Relaxed structures: P6422 TaSi2(10-10) on F-43m TbNiSb(100)

4 cells of TaSi2(10-10) on 6 of TbNiSb(100), with [0001] along [001]; the film is strained by −0.6% and −3.6% in the plane and +1.2% along its normal. The learned potential PET-MAD placed the film on the substrate, for up to three pairs of terminations. DFT then relaxed up to 6 Å on each side of the interface, with the rest of the substrate held and the rest of the film rigid, and the same atoms of each slab alone.

The interface (42 Ni, 42 Sb, 72 Si, 36 Ta and 42 Tb atoms), relaxed in r2SCAN+rVV10:
234
Lattice="4.466 4.466 0 -13.398 13.398 0 0 0 48" pbc="T T F"
Ni -2.232 4.469 7.086
Ni -6.698 8.935 7.086
Ni -11.164 13.401 7.086
Sb -2.236 2.243 8.219
Sb -6.702 6.709 8.219
Sb -2.235 6.692 8.217
Sb -11.168 11.175 8.219
Sb -6.701 11.158 8.217
Sb -11.167 15.624 8.217
Tb 0.083 4.469 8.267
Tb 4.379 4.469 8.267
Tb -4.383 8.935 8.267
Tb -0.087 8.935 8.267
Tb -8.849 13.401 8.267
Tb -4.553 13.401 8.267
Ni 0 2.236 9.835
Ni -4.466 6.702 9.835
Ni 0 6.702 9.835
Ni -8.932 11.168 9.835
Ni -4.466 11.168 9.835
Ni -8.932 15.634 9.835
Tb -2.235 2.24 11.396
Sb 0.006 4.465 11.399
Sb 4.456 4.467 11.4
Tb -6.701 6.706 11.396
Tb -2.233 6.692 11.396
Sb -4.46 8.931 11.399
Sb -0.01 8.933 11.4
Tb -11.167 11.172 11.396
Tb -6.699 11.158 11.396
Sb -8.926 13.397 11.399
Sb -4.476 13.399 11.4
Tb -11.165 15.624 11.396
Ni -2.233 4.466 12.963
Ni 2.233 4.466 12.963
Ni -6.699 8.932 12.963
Ni -2.233 8.932 12.963
Ni -11.165 13.398 12.963
Ni -6.699 13.398 12.963
Tb 0 0 14.542
Sb -2.233 2.233 14.542
Sb 2.233 2.233 14.542
Tb -4.466 4.466 14.542
Tb 0 4.466 14.542
Sb -6.699 6.699 14.542
Sb -2.233 6.699 14.542
Tb -8.932 8.932 14.542
Tb -4.466 8.932 14.542
Sb -11.165 11.165 14.542
Sb -6.699 11.165 14.542
Tb -8.932 13.398 14.542
Ni 0 2.233 16.121
Ni -4.466 6.699 16.121
Ni 0 6.699 16.121
Ni -8.932 11.165 16.121
Ni -4.466 11.165 16.121
Ni -8.932 15.631 16.121
Sb 0 0 17.7
Tb -2.233 2.233 17.7
Tb 2.233 2.233 17.7
Sb -4.466 4.466 17.7
Sb 0 4.466 17.7
Tb -6.699 6.699 17.7
Tb -2.233 6.699 17.7
Sb -8.932 8.932 17.7
Sb -4.466 8.932 17.7
Tb -11.165 11.165 17.7
Tb -6.699 11.165 17.7
Sb -8.932 13.398 17.7
Ni -2.233 4.466 19.279
Ni 2.233 4.466 19.279
Ni -6.699 8.932 19.279
Ni -2.233 8.932 19.279
Ni -11.165 13.398 19.279
Ni -6.699 13.398 19.279
Tb 0 0 20.858
Sb -2.233 2.233 20.858
Sb 2.233 2.233 20.858
Tb -4.466 4.466 20.858
Tb 0 4.466 20.858
Sb -6.699 6.699 20.858
Sb -2.233 6.699 20.858
Tb -8.932 8.932 20.858
Tb -4.466 8.932 20.858
Sb -11.165 11.165 20.858
Sb -6.699 11.165 20.858
Tb -8.932 13.398 20.858
Ni 0 2.233 22.437
Ni -4.466 6.699 22.437
Ni 0 6.699 22.437
Ni -8.932 11.165 22.437
Ni -4.466 11.165 22.437
Ni -8.932 15.631 22.437
Tb -2.212 2.262 23.991
Tb 2.26 2.263 23.964
Sb 0.027 4.493 23.953
Tb -2.255 6.668 23.991
Sb -4.5 8.908 24.033
Sb -0.028 8.904 23.953
Tb -6.721 11.142 24.043
Tb -2.26 11.133 23.964
Tb -11.144 11.186 24.043
Sb -13.365 13.421 24.032
Sb -8.906 13.426 24.098
Sb -4.494 13.368 24.098
Ni -2.234 4.465 25.535
Ni 2.325 4.554 25.532
Ni -2.327 8.842 25.532
Ni -6.74 8.819 25.584
Ni -11.127 13.508 25.583
Ni -6.7 13.396 25.69
Sb 2.102 2.44 26.988
Tb 0.01 4.665 27.026
Tb -0.013 8.729 27.026
Sb -2.104 10.954 26.989
Sb -2.127 2.262 27.176
Sb -2.342 6.666 27.176
Sb -11.011 11.076 27.18
Sb -6.86 11.249 27.18
Tb -4.617 8.959 27.306
Tb -13.251 13.367 27.304
Tb -4.279 13.114 27.459
Tb -9.124 13.676 27.459
Ni -0.048 2.547 28.705
Ni -4.419 6.379 28.708
Ni -8.935 11.162 28.821
Ta -6.702 13.395 29.431
Ta 2.924 3.104 29.538
Ta -0.005 6.696 29.511
Ta -2.929 10.29 29.538
Si -0.708 4.383 29.902
Si -3.762 4.54 29.902
Si -6.979 8.221 30.003
Si -10.891 14.105 30.002
Si -0.567 0.893 30.059
Si -3.904 8.035 30.06
Si -7.171 11.009 30.155
Si -10.699 11.315 30.156
Si -4.853 11.771 30.322
Si -8.551 15.02 30.324
Si 1.566 5.011 30.695
Si -1.572 8.383 30.695
Ta 0.932 2.58 31.409
Ta -2.148 2.87 31.415
Ta -2.324 6.057 31.413
Ta -5.404 6.347 31.41
Ta -8.894 9.626 31.397
Ta -8.976 12.699 31.397
Ta -5.545 9.517 31.511
Ta -12.325 12.808 31.51
Si -6.702 13.395 32.235
Si 3.237 3.254 32.273
Si -0.003 6.697 32.258
Si -3.243 10.139 32.272
Si -0.715 4.41 32.838
Si -3.757 4.517 32.838
Si -7.108 7.96 32.829
Si -10.507 11.216 32.85
Si -10.763 14.365 32.829
Si -0.482 1.091 32.873
Si -3.99 7.836 32.874
Si -7.363 11.109 32.85
Ta -8.408 15.045 33.55
Ta 1.633 4.999 33.56
Ta -1.639 8.394 33.56
Ta -4.996 11.746 33.551
Si 1.049 2.608 34.153
Si -2.181 2.92 34.161
Si -2.291 6.008 34.161
Si -5.521 6.319 34.153
Si -5.618 9.37 34.2
Si -8.884 9.652 34.155
Si -8.987 12.674 34.155
Si -12.253 12.956 34.2
Si -6.702 13.395 34.832
Si 3.322 3.337 34.855
Si -0.004 6.696 34.854
Si -3.328 10.055 34.855
Ta -0.464 1.212 35.616
Ta -0.66 4.365 35.62
Ta -3.813 4.562 35.616
Ta -4.01 7.715 35.62
Ta -7.163 7.911 35.616
Ta -7.359 11.064 35.62
Ta -10.512 11.261 35.616
Ta -10.709 14.414 35.62
Si 1.673 5.023 36.389
Si -1.677 8.372 36.389
Si -5.026 11.722 36.389
Si -8.376 15.071 36.389
Si 1.001 2.733 37.023
Si -2.124 2.841 37.024
Si -2.349 6.082 37.023
Si -5.473 6.191 37.024
Si -5.698 9.432 37.023
Si -8.823 9.54 37.024
Si -9.048 12.781 37.023
Si -12.172 12.89 37.024
Ta 3.345 3.346 37.675
Ta -0.004 6.695 37.675
Ta -3.353 10.045 37.675
Ta -6.703 13.395 37.675
Si -0.541 1.267 38.313
Si -0.586 4.31 38.311
Si -3.891 4.616 38.313
Si -3.936 7.66 38.311
Si -7.24 7.966 38.313
Si -7.285 11.009 38.311
Si -10.59 11.315 38.313
Si -10.635 14.358 38.311
Si 1.669 5.022 39.173
Si -1.68 8.371 39.173
Si -5.03 11.721 39.173
Si -8.379 15.07 39.173
Ta 1.051 2.62 39.736
Ta -2.174 2.953 39.738
Ta -2.298 5.969 39.736
Ta -5.523 6.303 39.738
Ta -5.648 9.319 39.736
Ta -8.873 9.652 39.738
Ta -8.997 12.668 39.736
Ta -12.222 13.002 39.738
Si 3.344 3.349 40.523
Si -0.006 6.698 40.523
Si -3.355 10.047 40.523
Si -6.705 13.397 40.523
Si -0.765 1.195 40.991
Si -0.348 4.387 40.985
Si -4.115 4.545 40.991
Si -3.697 7.737 40.985
Si -7.464 7.894 40.991
Si -7.047 11.086 40.985
Si -10.814 11.244 40.991
Si -10.396 14.436 40.985

The strained slab of P6422 TaSi2(10-10) alone (72 Si and 36 Ta atoms), relaxed in r2SCAN+rVV10:
108
Lattice="4.466 4.466 0 -13.398 13.398 0 0 0 25.6" pbc="T T F"
Ta 3.345 3.347 7.069
Ta -0.005 6.697 7.069
Ta -3.354 10.046 7.069
Ta -6.704 13.396 7.069
Si -0.296 1.171 7.371
Si -0.827 4.406 7.371
Si -3.645 4.52 7.371
Si -4.176 7.755 7.372
Si -6.995 7.87 7.371
Si -7.526 11.105 7.371
Si -10.345 11.22 7.371
Si -10.876 14.455 7.371
Si 1.67 5.022 8.079
Si -1.68 8.371 8.079
Si -5.029 11.721 8.079
Si -8.379 15.071 8.079
Ta 1.01 2.711 8.914
Ta -2.134 2.866 8.915
Ta -2.34 6.061 8.914
Ta -5.484 6.216 8.915
Ta -5.689 9.41 8.914
Ta -8.833 9.565 8.915
Ta -9.038 12.76 8.914
Ta -12.182 12.915 8.915
Si 3.346 3.347 9.718
Si -0.004 6.696 9.718
Si -3.353 10.046 9.718
Si -6.703 13.395 9.718
Si -0.432 1.154 10.301
Si -0.692 4.423 10.301
Si -3.781 4.504 10.301
Si -4.042 7.772 10.301
Si -7.131 7.854 10.301
Si -7.391 11.122 10.301
Si -10.48 11.203 10.301
Si -10.741 14.472 10.301
Ta 1.671 5.021 11.009
Ta -1.678 8.371 11.009
Ta -5.028 11.72 11.009
Ta -8.377 15.07 11.009
Si 1.057 2.642 11.63
Si -2.18 2.936 11.63
Si -2.293 5.991 11.63
Si -5.53 6.285 11.63
Si -5.642 9.341 11.63
Si -8.879 9.635 11.63
Si -8.992 12.69 11.63
Si -12.229 12.984 11.63
Si 3.346 3.346 12.322
Si -0.004 6.696 12.322
Si -3.353 10.045 12.322
Si -6.703 13.395 12.322
Ta -0.464 1.212 13.079
Ta -0.66 4.365 13.082
Ta -3.814 4.561 13.079
Ta -4.01 7.714 13.082
Ta -7.163 7.911 13.079
Ta -7.359 11.064 13.082
Ta -10.513 11.26 13.079
Ta -10.709 14.413 13.082
Si 1.673 5.023 13.851
Si -1.677 8.372 13.851
Si -5.027 11.722 13.851
Si -8.376 15.071 13.851
Si 1.001 2.732 14.486
Si -2.124 2.841 14.487
Si -2.349 6.082 14.486
Si -5.473 6.191 14.487
Si -5.698 9.431 14.486
Si -8.823 9.54 14.487
Si -9.048 12.781 14.486
Si -12.172 12.89 14.487
Ta 3.345 3.346 15.138
Ta -0.004 6.695 15.138
Ta -3.354 10.045 15.138
Ta -6.703 13.394 15.138
Si -0.541 1.266 15.776
Si -0.586 4.31 15.774
Si -3.891 4.616 15.776
Si -3.936 7.659 15.774
Si -7.24 7.965 15.776
Si -7.285 11.009 15.774
Si -10.59 11.315 15.776
Si -10.635 14.358 15.774
Si 1.669 5.021 16.636
Si -1.681 8.371 16.636
Si -5.03 11.72 16.636
Si -8.38 15.07 16.636
Ta 1.051 2.62 17.199
Ta -2.174 2.953 17.201
Ta -2.298 5.969 17.199
Ta -5.524 6.303 17.201
Ta -5.648 9.319 17.199
Ta -8.873 9.652 17.201
Ta -8.998 12.668 17.199
Ta -12.223 13.002 17.201
Si 3.343 3.348 17.986
Si -0.006 6.698 17.986
Si -3.356 10.047 17.986
Si -6.705 13.397 17.986
Si -0.348 4.387 18.447
Si -3.698 7.736 18.447
Si -7.047 11.086 18.447
Si -10.397 14.435 18.447
Si -0.765 1.195 18.453
Si -4.115 4.544 18.453
Si -7.464 7.894 18.453
Si -10.814 11.243 18.453

The interface (42 Ni, 42 Sb, 72 Si, 36 Ta and 42 Tb atoms), relaxed in r2SCAN+rVV10:
234
Lattice="4.466 4.466 0 -13.398 13.398 0 0 0 48" pbc="T T F"
Ni -2.232 4.469 7.029
Ni -6.698 8.935 7.029
Ni -11.164 13.401 7.029
Sb -2.236 2.243 8.162
Tb 0.083 4.469 8.209
Tb 4.379 4.469 8.209
Sb -6.702 6.709 8.162
Sb -2.235 6.692 8.16
Tb -4.383 8.935 8.209
Tb -0.087 8.935 8.209
Sb -11.168 11.175 8.162
Sb -6.701 11.158 8.16
Tb -8.849 13.401 8.209
Tb -4.553 13.401 8.209
Sb -11.167 15.624 8.16
Ni 0 2.236 9.777
Ni -4.466 6.702 9.777
Ni 0 6.702 9.777
Ni -8.932 11.168 9.777
Ni -4.466 11.168 9.777
Ni -8.932 15.634 9.777
Tb -2.235 2.24 11.339
Sb 0.006 4.465 11.342
Sb 4.456 4.467 11.342
Tb -6.701 6.706 11.339
Tb -2.233 6.692 11.338
Sb -4.46 8.931 11.342
Sb -0.01 8.933 11.342
Tb -11.167 11.172 11.339
Tb -6.699 11.158 11.338
Sb -8.926 13.397 11.342
Sb -4.476 13.399 11.342
Tb -11.165 15.624 11.338
Ni -2.233 4.466 12.905
Ni 2.233 4.466 12.905
Ni -6.699 8.932 12.905
Ni -2.233 8.932 12.905
Ni -11.165 13.398 12.905
Ni -6.699 13.398 12.905
Tb 0 0 14.484
Sb -2.233 2.233 14.484
Sb 2.233 2.233 14.484
Tb -4.466 4.466 14.484
Tb 0 4.466 14.484
Sb -6.699 6.699 14.484
Sb -2.233 6.699 14.484
Tb -8.932 8.932 14.484
Tb -4.466 8.932 14.484
Sb -11.165 11.165 14.484
Sb -6.699 11.165 14.484
Tb -8.932 13.398 14.484
Ni 0 2.233 16.063
Ni -4.466 6.699 16.063
Ni 0 6.699 16.063
Ni -8.932 11.165 16.063
Ni -4.466 11.165 16.063
Ni -8.932 15.631 16.063
Sb 0 0 17.642
Tb -2.233 2.233 17.642
Tb 2.233 2.233 17.642
Sb -4.466 4.466 17.642
Sb 0 4.466 17.642
Tb -6.699 6.699 17.642
Tb -2.233 6.699 17.642
Sb -8.932 8.932 17.642
Sb -4.466 8.932 17.642
Tb -11.165 11.165 17.642
Tb -6.699 11.165 17.642
Sb -8.932 13.398 17.642
Ni -2.233 4.466 19.221
Ni 2.233 4.466 19.221
Ni -6.699 8.932 19.221
Ni -2.233 8.932 19.221
Ni -11.165 13.398 19.221
Ni -6.699 13.398 19.221
Tb 0 0 20.8
Sb -2.233 2.233 20.8
Sb 2.233 2.233 20.8
Tb -4.466 4.466 20.8
Tb 0 4.466 20.8
Sb -6.699 6.699 20.8
Sb -2.233 6.699 20.8
Tb -8.932 8.932 20.8
Tb -4.466 8.932 20.8
Sb -11.165 11.165 20.8
Sb -6.699 11.165 20.8
Tb -8.932 13.398 20.8
Ni 0 2.233 22.379
Ni -4.466 6.699 22.379
Ni 0 6.699 22.379
Ni -8.932 11.165 22.379
Ni -4.466 11.165 22.379
Ni -8.932 15.631 22.379
Tb 2.283 2.29 23.921
Tb -2.289 6.601 23.931
Tb 2.233 6.685 23.895
Tb -6.699 11.146 23.895
Tb -2.281 11.071 23.926
Tb -11.119 11.227 23.917
Sb 0 4.452 24.006
Sb -4.528 8.847 24.032
Sb -0.069 8.839 24
Sb -4.468 13.378 23.974
Sb -13.335 13.452 24.003
Sb -8.868 13.459 24.009
Ni 2.308 4.536 25.542
Ni -2.374 8.749 25.539
Ni -6.751 8.891 25.483
Ni -6.652 13.417 25.482
Ni -11.006 13.526 25.545
Ni -2.324 4.346 25.557
Sb -6.753 11.125 26.904
Sb -10.849 11.371 26.939
Sb -2.539 6.474 27.018
Sb 2.238 6.654 26.988
Sb -2.355 10.894 26.961
Sb -10.937 15.816 26.995
Tb -0.017 4.434 27.246
Tb 0.234 0.251 27.284
Tb -0.224 8.559 27.269
Tb -4.47 13.21 27.295
Tb -8.596 13.711 27.495
Tb -4.802 8.851 27.634
Ni -8.696 11.236 28.527
Ni 1.54 2.605 29.407
Ni -1.562 6.157 29.405
Si -0.686 2.102 29.468
Si 0.66 6.663 29.469
Si -2.864 10.22 29.509
Si -6.332 13.531 29.518
Si -9.621 16.596 29.544
Si -3.781 5.545 29.571
Si -7.109 8.673 29.583
Si -10.567 11.976 29.569
Si -6.768 11.068 29.942
Si -3.292 7.831 30.149
Si -0.013 4.378 30.175
Si -10.132 14.341 30.181
Ta -0.961 8.5 30.886
Ta -4.449 11.801 30.913
Ta -12.463 13.649 30.889
Ta -2.321 3.696 30.967
Ta 2.3 5.049 30.957
Ta -5.6 7.033 30.985
Ta -8.994 10.31 30.974
Ta -7.816 15.102 30.988
Si -5.058 9.442 31.65
Si 1.62 2.646 31.723
Si -1.652 6.106 31.72
Si -8.378 12.703 31.687
Si -7.282 8.691 32.326
Si -2.776 10.133 32.337
Si -6.162 13.421 32.346
Si -0.635 1.991 32.364
Si -3.912 5.379 32.368
Si 0.606 6.749 32.36
Si -10.658 12.002 32.353
Si -9.516 16.759 32.363
Ta -0.019 4.372 32.996
Ta -3.342 7.763 33.005
Ta -10.096 14.38 33.011
Ta -6.734 11.062 33.056
Si -0.977 8.35 33.638
Si -4.351 11.69 33.65
Si -12.458 13.786 33.642
Si -2.377 3.759 33.667
Si 2.342 4.978 33.663
Si -5.712 7.111 33.673
Si -9.095 10.442 33.677
Si -7.726 15.021 33.678
Si 1.652 2.677 34.339
Si -1.694 6.061 34.338
Si -5.043 9.402 34.313
Si -8.398 12.73 34.32
Ta -0.677 2.036 35.109
Ta -4.026 5.386 35.109
Ta 0.636 6.698 35.105
Ta -7.376 8.735 35.109
Ta -2.714 10.048 35.105
Ta -10.726 12.085 35.109
Ta -6.063 13.397 35.105
Ta -9.413 16.747 35.105
Si -0.021 4.369 35.874
Si -3.37 7.719 35.874
Si -6.72 11.068 35.874
Si -10.069 14.418 35.874
Si -2.312 3.671 36.527
Si 2.267 5.066 36.528
Si -5.661 7.02 36.527
Si -1.082 8.416 36.528
Si -9.011 10.37 36.527
Si -4.432 11.765 36.528
Si -12.36 13.72 36.527
Si -7.781 15.115 36.528
Ta 1.653 2.693 37.146
Ta -1.697 6.043 37.146
Ta -5.046 9.392 37.146
Ta -8.396 12.742 37.146
Si -0.689 2.064 37.873
Si -4.038 5.413 37.873
Si 0.647 6.668 37.874
Si -7.388 8.763 37.873
Si -2.703 10.017 37.874
Si -10.737 12.112 37.873
Si -6.053 13.367 37.874
Si -9.402 16.716 37.874
Si -0.02 4.368 38.431
Si -3.37 7.718 38.431
Si -6.719 11.067 38.431
Si -10.069 14.417 38.431
Ta -2.323 3.713 39.243
Ta 2.28 5.023 39.248
Ta -5.673 7.062 39.243
Ta -1.069 8.373 39.248
Ta -9.022 10.412 39.243
Ta -4.419 11.722 39.248
Ta -12.372 13.761 39.243
Ta -7.768 15.072 39.248
Si 1.656 2.69 40.098
Si -1.694 6.04 40.098
Si -5.043 9.389 40.098
Si -8.393 12.739 40.098
Si -0.77 2.029 40.758
Si -4.12 5.378 40.758
Si 0.734 6.709 40.761
Si -7.469 8.727 40.758
Si -2.615 10.059 40.761
Si -10.819 12.077 40.758
Si -5.965 13.408 40.761
Si -9.314 16.758 40.761
Ta -0.019 4.369 41.054
Ta -3.368 7.718 41.054
Ta -6.718 11.068 41.054
Ta -10.067 14.417 41.054

The strained slab of P6422 TaSi2(10-10) alone (72 Si and 36 Ta atoms), relaxed in r2SCAN+rVV10:
108
Lattice="4.466 4.466 0 -13.398 13.398 0 0 0 25.6" pbc="T T F"
Si -0.368 2.049 7.047
Si -3.718 5.398 7.047
Si 0.329 6.602 7.045
Si -7.068 8.747 7.047
Si -3.021 9.952 7.045
Si -10.417 12.097 7.047
Si -6.37 13.301 7.045
Si -9.72 16.651 7.045
Si -0.021 4.326 7.592
Si -3.371 7.676 7.592
Si -6.72 11.025 7.591
Si -10.07 14.375 7.591
Ta -2.336 3.583 8.346
Ta 2.295 5.066 8.346
Ta -5.685 6.933 8.346
Ta -1.055 8.416 8.346
Ta -9.035 10.282 8.346
Ta -4.404 11.765 8.346
Ta -12.384 13.632 8.346
Ta -7.754 15.115 8.346
Si 1.653 2.65 8.985
Si -1.696 6 8.985
Si -5.046 9.349 8.985
Si -8.395 12.699 8.985
Si -0.59 1.953 9.758
Si -3.939 5.303 9.758
Si 0.548 6.696 9.756
Si -7.289 8.652 9.758
Si -2.802 10.046 9.756
Si -10.638 12.002 9.758
Si -6.152 13.395 9.756
Si -9.501 16.745 9.756
Ta -0.022 4.325 10.435
Ta -3.371 7.675 10.435
Ta -6.721 11.024 10.435
Ta -10.07 14.374 10.435
Si -2.388 3.71 11.06
Si 2.344 4.941 11.06
Si -5.737 7.06 11.06
Si -1.005 8.29 11.06
Si -9.087 10.409 11.06
Si -4.355 11.639 11.06
Si -12.436 13.759 11.06
Si -7.704 14.989 11.06
Si 1.652 2.65 11.722
Si -1.697 6 11.722
Si -5.047 9.349 11.722
Si -8.396 12.699 11.722
Ta -0.679 1.994 12.515
Ta -4.028 5.343 12.515
Ta 0.634 6.656 12.512
Ta -7.378 8.693 12.515
Ta -2.715 10.005 12.512
Ta -10.727 12.042 12.515
Ta -6.065 13.355 12.512
Ta -9.414 16.704 12.512
Si -0.022 4.327 13.281
Si -3.372 7.676 13.281
Si -6.721 11.026 13.281
Si -10.071 14.375 13.281
Si -2.313 3.628 13.933
Si 2.266 5.024 13.934
Si -5.663 6.978 13.933
Si -1.084 8.373 13.934
Si -9.012 10.327 13.933
Si -4.433 11.723 13.934
Si -12.362 13.677 13.933
Si -7.783 15.072 13.934
Ta 1.651 2.651 14.553
Ta -1.698 6 14.553
Ta -5.048 9.35 14.553
Ta -8.398 12.699 14.553
Si -0.69 2.021 15.28
Si -4.04 5.37 15.28
Si 0.645 6.625 15.28
Si -7.389 8.72 15.28
Si -2.705 9.975 15.28
Si -10.739 12.069 15.28
Si -6.054 13.324 15.28
Si -9.404 16.674 15.28
Si -0.022 4.326 15.837
Si -3.371 7.675 15.837
Si -6.721 11.025 15.837
Si -10.07 14.374 15.837
Ta -2.325 3.67 16.65
Ta -5.674 7.02 16.65
Ta -9.024 10.369 16.65
Ta -12.373 13.719 16.65
Ta 2.279 4.98 16.654
Ta -1.071 8.33 16.654
Ta -4.42 11.679 16.654
Ta -7.77 15.029 16.654
Si 1.654 2.648 17.505
Si -1.696 5.997 17.505
Si -5.045 9.347 17.505
Si -8.395 12.696 17.505
Si -0.772 1.986 18.164
Si -4.121 5.335 18.164
Si 0.732 6.666 18.168
Si -7.471 8.685 18.164
Si -2.617 10.016 18.168
Si -10.82 12.034 18.164
Si -5.966 13.365 18.168
Si -9.316 16.715 18.168
Ta -0.02 4.326 18.46
Ta -3.37 7.676 18.46
Ta -6.719 11.025 18.46
Ta -10.069 14.375 18.46
